Relaxed structures from a DFT study of WCl5 adsorbed on bare monoclinic HfO2(-111)

They can include metastable forms and reference structures, such as a clean host or a free molecule. Learned potentials proposed many of the starting structures, and made any amorphous part.

A slab (Cl5Hf36O72W, net moment 1 μB), relaxed in r2SCAN+rVV10 with the first 36 atoms held:
114
Lattice="11.8704 0 0 -4.9449 11.0328 0 0 0 30" pbc="T T F"
O 7.925 3.174 5
O 2.319 6.852 5
O -3.286 10.529 5
O 10.59 0.415 5.448
O 4.985 4.093 5.448
O -0.62 7.771 5.448
O 4.385 0.5 5.553
O -1.22 4.177 5.553
O 5.045 7.855 5.553
O 8.164 0.628 5.949
Hf 9.442 2.306 5.904
O 2.559 4.306 5.949
Hf 3.837 5.984 5.904
O -3.046 7.983 5.949
Hf -1.768 9.662 5.904
O 1.771 1.988 6.135
O 8.036 5.665 6.135
O 2.431 9.343 6.135
Hf 3.791 2.556 6.16
Hf -1.815 6.234 6.16
Hf 4.451 9.911 6.16
Hf 6.25 0.095 6.445
Hf 0.579 0.316 6.425
Hf 0.645 3.773 6.445
Hf 6.844 3.994 6.425
Hf 6.91 7.45 6.445
Hf 1.239 7.671 6.425
O 5.826 2.099 6.943
O 0.221 5.776 6.943
O 6.486 9.454 6.943
O -0.571 2.208 7.154
O 5.695 5.886 7.154
O 0.089 9.564 7.154
O 8.513 3.061 7.492
O 2.908 6.738 7.492
O -2.697 10.416 7.492
O 3.739 2.894 8.127
O -1.868 6.564 8.13
O 4.397 10.261 8.131
O 6.642 0.183 8.501
O 1.031 3.857 8.502
O 7.298 7.539 8.495
O 0.227 0.271 8.742
O 6.49 3.94 8.73
O 0.887 7.621 8.733
Hf 5.488 2.021 9.03
Hf -0.115 5.707 9.033
Hf 6.136 9.391 9.052
O 4.216 0.428 9.191
O -1.389 4.108 9.208
O 4.87 7.787 9.177
Hf -0.303 2.253 9.307
Hf 5.984 5.928 9.265
Hf 0.385 9.603 9.281
Hf 8.534 3.544 9.49
Hf 2.934 7.223 9.503
Hf -2.665 10.855 9.468
O 9.642 1.682 9.593
O 4.042 5.355 9.569
O -1.559 9.019 9.558
Hf 2.782 3.784 9.723
Hf -2.842 7.434 9.741
Hf 8.39 0.065 9.765
O 1.786 1.823 10.02
O 8.022 5.52 10.027
O 2.42 9.194 10.047
O 7.227 1.927 10.28
O 1.615 5.599 10.277
O -3.977 9.27 10.273
O 4.516 2.89 10.634
O -1.085 6.562 10.646
O 5.152 10.217 10.651
O -0.225 2.726 11.344
O 6.001 6.433 11.265
O 0.402 10.086 11.291
O 8.847 3.613 11.62
O 3.212 7.233 11.612
O -2.354 10.92 11.595
O 2.415 3.669 11.807
O -3.19 7.373 11.816
O 3.079 11.029 11.86
Hf 1.524 1.681 12.126
Hf 7.593 2.009 12.315
Hf 7.649 5.495 12.325
Hf 1.996 5.66 12.338
Hf 2.08 9.126 12.347
Hf -3.609 9.36 12.347
O 0.213 0.133 12.404
Hf 4.47 3.246 12.606
O 6.485 3.804 12.564
Hf -1.132 6.915 12.613
O 0.88 7.439 12.629
Hf 5.124 10.599 12.695
O 6.37 8.835 12.832
O 5.71 1.486 12.887
Hf -1.32 3.528 12.892
O 0.109 5.073 12.893
Hf 5.065 7.173 12.866
Hf -0.508 10.819 12.905
O 9.487 1.658 13.102
O 3.277 1.698 13.22
O 3.872 5.269 13.196
O -1.693 8.924 13.165
O -2.35 5.394 13.266
O 3.925 9.006 13.307
O 6.577 6.28 13.759
O 1.003 9.935 13.78
O 0.374 2.3 13.854
Cl -3.01 11.027 15.338
Cl 5.66 11.008 15.267
Cl -1.399 3.511 15.543
W 0.42 1.774 15.598
Cl 2.106 3.274 16.085
Cl -0.116 1.57 17.801

A slab (Cl5Hf36O72W, net moment 1 μB), relaxed in r2SCAN+rVV10 with the first 36 atoms held:
114
Lattice="11.8704 0 0 -4.9449 11.0328 0 0 0 30" pbc="T T F"
O 7.925 3.174 5
O 2.319 6.852 5
O -3.286 10.529 5
O 10.59 0.415 5.448
O 4.985 4.093 5.448
O -0.62 7.771 5.448
O 4.385 0.5 5.553
O -1.22 4.177 5.553
O 5.045 7.855 5.553
O 8.164 0.628 5.949
Hf 9.442 2.306 5.904
O 2.559 4.306 5.949
Hf 3.837 5.984 5.904
O -3.046 7.983 5.949
Hf -1.768 9.662 5.904
O 1.771 1.988 6.135
O 8.036 5.665 6.135
O 2.431 9.343 6.135
Hf 3.791 2.556 6.16
Hf -1.815 6.234 6.16
Hf 4.451 9.911 6.16
Hf 6.25 0.095 6.445
Hf 0.579 0.316 6.425
Hf 0.645 3.773 6.445
Hf 6.844 3.994 6.425
Hf 6.91 7.45 6.445
Hf 1.239 7.671 6.425
O 5.826 2.099 6.943
O 0.221 5.776 6.943
O 6.486 9.454 6.943
O -0.571 2.208 7.154
O 5.695 5.886 7.154
O 0.089 9.564 7.154
O 8.513 3.061 7.492
O 2.908 6.738 7.492
O -2.697 10.416 7.492
O 3.746 2.91 8.126
O -1.873 6.59 8.135
O 4.398 10.244 8.135
O 6.651 0.181 8.494
O 1.028 3.864 8.49
O 7.299 7.527 8.513
O 0.224 0.265 8.732
O 6.5 3.959 8.736
O 0.885 7.621 8.733
Hf 5.492 2.018 9.03
Hf -0.14 5.707 9.041
Hf 6.145 9.392 9.067
O 4.207 0.444 9.152
O -1.405 4.11 9.161
O 4.877 7.771 9.223
Hf -0.284 2.244 9.267
Hf 5.973 5.937 9.299
Hf 0.383 9.613 9.263
Hf 8.537 3.526 9.47
Hf 2.924 7.205 9.483
Hf -2.676 10.902 9.489
O 9.648 1.675 9.586
O 4.04 5.35 9.579
O -1.546 9.043 9.591
Hf 2.765 3.754 9.727
Hf 8.401 0.062 9.769
Hf -2.816 7.462 9.762
O 1.766 1.849 10.011
O 2.429 9.181 10.047
O 8.027 5.523 10.074
O 7.215 1.923 10.275
O 1.599 5.584 10.272
O -3.966 9.276 10.278
O 4.531 2.894 10.642
O -1.107 6.539 10.669
O 5.16 10.196 10.667
O 0.477 10.229 11.227
O -0.225 2.814 11.251
O 6.019 6.378 11.388
O 8.794 3.572 11.567
O 3.216 7.179 11.589
O -2.354 10.993 11.607
O 2.427 3.673 11.817
O 8.061 0.06 11.86
O -3.189 7.369 11.867
Hf 7.783 5.405 12.225
O 0.16 0.121 12.321
Hf 1.42 1.777 12.307
Hf 7.606 2.036 12.324
Hf 1.955 5.647 12.318
Hf 2.044 9.167 12.289
Hf -3.489 9.415 12.352
O 0.889 7.475 12.544
Hf 4.472 3.238 12.608
O 6.503 3.89 12.725
Hf -1.142 6.919 12.68
Hf 5.128 10.684 12.73
O 5.722 1.543 12.847
Hf 4.86 7.128 12.846
Hf -0.499 10.876 12.843
Hf -1.163 3.457 12.869
O -1.5 8.975 12.877
O 0.121 5.165 12.966
O 6.471 8.771 13.063
O 3.956 9.003 13.054
O 9.479 1.671 13.212
O -2.322 5.244 13.205
O 3.877 5.277 13.181
O 3.29 1.716 13.301
O 0.335 2.539 13.748
O 1.024 9.994 13.733
O 6.925 6.491 13.99
Cl -3.366 10.167 14.848
W 7.038 8.087 14.924
Cl -2.509 7.293 15.174
Cl 5.545 10.294 15.278
Cl 4.706 7.302 15.387
Cl 7.168 8.105 17.21
